Relaxed crystal structures

Li2CdSnS4 (Pmn21), relaxed in HSE06+D3:
{"group": "Pmn2_1", "cell": {"a": 7.893, "b": 6.805, "c": 6.421}, "sites": [["Li", "4b", 0.2516, 0.3306, 0], ["Cd", "2a", 0, 0.8384, 1.0014], ["Sn", "2a", 0, 0.1722, 0.5028], ["S", "4b", 0.2412, 0.3414, 0.3704], ["S", "2a", 0, 0.1885, 0.8735], ["S", "2a", 0, 0.8377, 0.3946]]}

LiCd2InS4 (P2/m), relaxed in HSE06+D3:
{"group": "P2/m", "cell": {"a": 7.154, "b": 4.11, "c": 12.171, "beta": 90.66}, "sites": [["Cd", "2m", 0.6668, 0, 0.1072], ["Li", "2n", 0.1765, 0.5, 0.0803], ["S", "2m", 0.3221, 0, 0.1151], ["S", "2n", 0.8607, 0.5, 0.138], ["Cd", "2m", 0.3148, 0, 0.3211], ["In", "2n", 0.8449, 0.5, 0.3475], ["S", "2m", 0.6618, 0, 0.3777], ["S", "2n", 0.1732, 0.5, 0.4025]]}

LiCd3InS5 (Pm), relaxed in HSE06+D3:
{"group": "Pm", "cell": {"a": 7.103, "b": 4.084, "c": 16.139, "beta": 98.17}, "sites": [["Li", "1a", 0.675, 0, 0.025], ["Li", "1b", 0.1749, 0.5, 1.026], ["S", "1a", 0.3402, 0, 0.0263], ["S", "1b", 0.8446, 0.5, 0.0243], ["Cd", "1a", 0.3889, 0, 0.183], ["Cd", "1b", 0.8883, 0.5, 0.1798], ["S", "1a", 0.7384, 0, 0.2304], ["S", "1b", 0.2384, 0.5, 0.2381], ["Cd", "1a", 0.2877, 0, 0.8702], ["Cd", "1b", 0.7883, 0.5, 0.8686], ["S", "1a", 0.6037, 0, 0.8194], ["S", "1b", 0.1037, 0.5, 0.8126], ["Cd", "1a", 0.7979, 0, 0.3893], ["In", "1b", 0.2863, 0.5, 0.3975], ["S", "1a", 0.4719, 0, 0.4363], ["S", "1b", 0.9758, 0.5, 0.4425], ["Cd", "1a", 0.5448, 0, 0.6605], ["In", "1b", 0.0566, 0.5, 0.6535], ["S", "1a", 0.8714, 0, 0.6141], ["S", "1b", 0.3662, 0.5, 0.6075]]}

LiCdInS3 (Cm), relaxed in HSE06+D3:
{"group": "Cm", "cell": {"a": 18.793, "b": 4.065, "c": 7.077, "beta": 97.35}, "sites": [["S", "2a", 0, 0, 0.333], ["S", "2a", 0.5074, 0, 0.8352], ["Li", "2a", 0.0156, 0, 0.6691], ["Li", "2a", 0.5197, 0, 0.1744], ["Cd", "2a", 0.1388, 0, 0.379], ["In", "2a", 0.6392, 0, 0.8843], ["S", "2a", 0.1776, 0, 0.7294], ["S", "2a", 0.6766, 0, 0.2238], ["In", "2a", 0.8682, 0, 0.2842], ["Cd", "2a", 0.3686, 0, 0.7939], ["S", "2a", 0.8241, 0, 0.9453], ["S", "2a", 0.3264, 0, 0.439]]}

Li2CdSnS4 (C2/m), relaxed in HSE06+D3:
{"group": "C2/m", "cell": {"a": 14.193, "b": 7.922, "c": 6.333, "beta": 89.44}, "sites": [["Li", "8j", 0.9165, 0.2658, 0.1547], ["Cd", "4i", 0.6809, 0, 0.3336], ["Sn", "4i", 0.164, 0, 0.1581], ["S", "4i", 0.3237, 0, 0.2643], ["S", "4i", 0.8475, 0, 0.2208], ["S", "8j", 0.0794, 0.2499, 0.2464]]}

LiHgCdInS4 (P2/m), relaxed in HSE06+D3:
{"group": "P2/m", "cell": {"a": 7.098, "b": 4.076, "c": 12.485, "beta": 90.3}, "sites": [["Hg", "2m", 0.662, 0, 0.1126], ["Li", "2n", 0.183, 0.5, 0.0747], ["S", "2m", 0.3201, 0, 0.119], ["S", "2n", 0.8661, 0.5, 0.1379], ["Cd", "2m", 0.3174, 0, 0.3204], ["In", "2n", 0.8474, 0.5, 0.3441], ["S", "2m", 0.6643, 0, 0.3817], ["S", "2n", 0.1737, 0.5, 0.4017]]}

LiHgCdInS4 (P-1), relaxed in HSE06+D3:
{"group": "P-1", "cell": {"a": 7.082, "b": 4.038, "c": 12.591, "alpha": 89.24, "beta": 90.42, "gamma": 88.78}, "sites": [["Hg", "2i", 0.6387, 0.1257, 0.1141], ["Li", "2i", 0.1776, 0.4214, 0.0714], ["S", "2i", 0.3256, 0.9226, 0.121], ["S", "2i", 0.8667, 0.5498, 0.134], ["Cd", "2i", 0.3192, -0.0137, 0.3208], ["In", "2i", 0.8496, 0.5247, 0.3376], ["S", "2i", 0.6662, 0.0274, 0.3807], ["S", "2i", 0.1721, 0.4881, 0.4008]]}

LiCd5InS7 (Pm), relaxed in HSE06+D3:
{"group": "Pm", "cell": {"a": 7.125, "b": 4.104, "c": 22.369, "beta": 90.25}, "sites": [["Cd", "1a", 0.665, 0, 0.056], ["Li", "1b", 0.1733, 0.5, 0.05], ["S", "1a", 0.3209, 0, 0.07], ["S", "1b", 0.8535, 0.5, 0.0743], ["Cd", "1a", 0.3228, 0, 0.1822], ["Cd", "1b", 0.834, 0.5, 0.1866], ["S", "1a", 0.6591, 0, 0.2205], ["S", "1b", 0.166, 0.5, 0.224], ["Cd", "1a", 0.6629, 0, 0.3329], ["Cd", "1b", 0.1664, 0.5, 0.3363], ["S", "1a", -0.005, 0, 0.3722], ["S", "1b", 0.5012, 0.5, 0.372], ["Cd", "1a", -0.0014, 0, 0.4844], ["Cd", "1b", 0.5005, 0.5, 0.4845], ["S", "1a", 0.3323, 0, 0.5189], ["S", "1b", 0.8338, 0.5, 0.5244], ["Cd", "1a", 0.3246, 0, 0.6321], ["In", "1b", 0.8384, 0.5, 0.6383], ["S", "1a", 0.6659, 0, 0.6644], ["S", "1b", 0.1646, 0.5, 0.67], ["Cd", "1a", 0.3275, 0, 0.9472], ["Li", "1b", 0.8167, 0.5, 0.9582], ["S", "1a", 0.6709, 0, 0.9373], ["S", "1b", 0.1361, 0.5, 0.929], ["Cd", "1a", 0.6744, 0, 0.8244], ["In", "1b", 0.1483, 0.5, 0.8154], ["S", "1a", 0.3279, 0, 0.7933], ["S", "1b", 0.8239, 0.5, 0.783]]}

LiCd5InS7 (Pm), relaxed in HSEsol:
{"group": "Pm", "cell": {"a": 7.14, "b": 4.11, "c": 22.605, "beta": 90.22}, "sites": [["Cd", "1a", 0.665, 0, 0.056], ["Li", "1b", 0.1715, 0.5, 0.055], ["S", "1a", 0.3231, 0, 0.0724], ["S", "1b", 0.8485, 0.5, 0.0765], ["Cd", "1a", 0.325, 0, 0.1839], ["Cd", "1b", 0.8322, 0.5, 0.1876], ["S", "1a", 0.6597, 0, 0.2221], ["S", "1b", 0.1651, 0.5, 0.2241], ["Cd", "1a", 0.6628, 0, 0.3334], ["Cd", "1b", 0.1657, 0.5, 0.3355], ["S", "1a", 0.9955, 0, 0.3716], ["S", "1b", 0.4996, 0.5, 0.3715], ["Cd", "1a", 0.9999, 0, 0.4828], ["Cd", "1b", 0.4977, 0.5, 0.483], ["S", "1a", 0.3319, 0, 0.518], ["S", "1b", 0.8325, 0.5, 0.5215], ["Cd", "1a", 0.3241, 0, 0.6306], ["In", "1b", 0.8382, 0.5, 0.6339], ["S", "1a", 0.6673, 0, 0.6618], ["S", "1b", 0.162, 0.5, 0.6672], ["Cd", "1a", 0.3245, 0, 0.951], ["Li", "1b", 0.815, 0.5, 0.9581], ["S", "1a", 0.6654, 0, 0.9387], ["S", "1b", 0.1378, 0.5, 0.9309], ["Cd", "1a", 0.6703, 0, 0.826], ["In", "1b", 0.1461, 0.5, 0.8189], ["S", "1a", 0.3238, 0, 0.7947], ["S", "1b", 0.8229, 0.5, 0.786]]}

LiCd2InS4 (C2/m), relaxed in HSE06+D3:
{"group": "I2/m", "cell": {"a": 7.136, "b": 4.1, "c": 24.651, "beta": 90.62}, "sites": [["Cd", "4i", 0.8456, 0, 0.1992], ["Li", "4i", 0.8272, 0, 0.7088], ["S", "4i", 0.1882, 0, 0.1868], ["S", "4i", 0.1505, 0, 0.6889], ["In", "4i", 0.1712, 0, 0.0864], ["Cd", "4i", 0.1663, 0, 0.5833], ["S", "4i", 0.8432, 0, 0.0586], ["S", "4i", 0.8277, 0, 0.553]]}

AgCd2InS4 (P2/m), relaxed in HSE06+D3:
{"group": "P2/m", "cell": {"a": 7.357, "b": 4.206, "c": 11.977, "beta": 91.67}, "sites": [["Cd", "2m", 0.6608, 0, 0.1094], ["Ag", "2n", 0.1459, 0.5, 0.0965], ["S", "2m", 0.3238, 0, 0.1168], ["S", "2n", 0.8287, 0.5, 0.1556], ["Cd", "2m", 0.3134, 0, 0.3291], ["In", "2n", 0.8277, 0.5, 0.3685], ["S", "2m", 0.651, 0, 0.3859], ["S", "2n", 0.1636, 0.5, 0.4006]]}

LiCdZnInS4 (P2/m), relaxed in HSE06+D3:
{"group": "P2/m", "cell": {"a": 6.989, "b": 3.963, "c": 12.523, "beta": 90.69}, "sites": [["Zn", "2m", 0.669, 0, 0.0824], ["Li", "2n", 0.1732, 0.5, 0.087], ["S", "2m", 0.3448, 0, 0.1109], ["S", "2n", 0.8364, 0.5, 0.1248], ["Cd", "2m", 0.3235, 0, 0.3136], ["In", "2n", 0.837, 0.5, 0.3266], ["S", "2m", 0.6622, 0, 0.3849], ["S", "2n", 0.1634, 0.5, 0.3898]]}

LiCd2InS4 (P2/m), relaxed in r2SCAN:
{"group": "P2/m", "cell": {"a": 7.232, "b": 4.147, "c": 12.678, "beta": 90.35}, "sites": [["Cd", "2m", 0.6676, 0, 0.098], ["Li", "2n", 0.1771, 0.5, 0.0891], ["S", "2m", 0.3262, 0, 0.1165], ["S", "2n", 0.8556, 0.5, 0.1343], ["Cd", "2m", 0.3214, 0, 0.3196], ["In", "2n", 0.846, 0.5, 0.3357], ["S", "2m", 0.6674, 0, 0.3772], ["S", "2n", 0.1699, 0.5, 0.3938]]}

LiCdInS3 (C2/m), relaxed in HSE06+D3:
{"group": "C2/m", "cell": {"a": 6.991, "b": 12.088, "c": 12.609, "beta": 89.74}, "sites": [["Cd", "4i", 0.6713, 0, 0.0912], ["Li", "8j", 0.6705, 0.3334, 0.0816], ["S", "4i", 0.3208, 0, 0.1208], ["S", "8j", 0.346, 0.3244, 0.1233], ["Cd", "4i", 0.3304, 0, 0.3206], ["In", "8j", 0.339, 0.3308, 0.3167], ["S", "4i", 0.6774, 0, 0.3821], ["S", "8j", 0.6643, 0.3288, 0.3908]]}
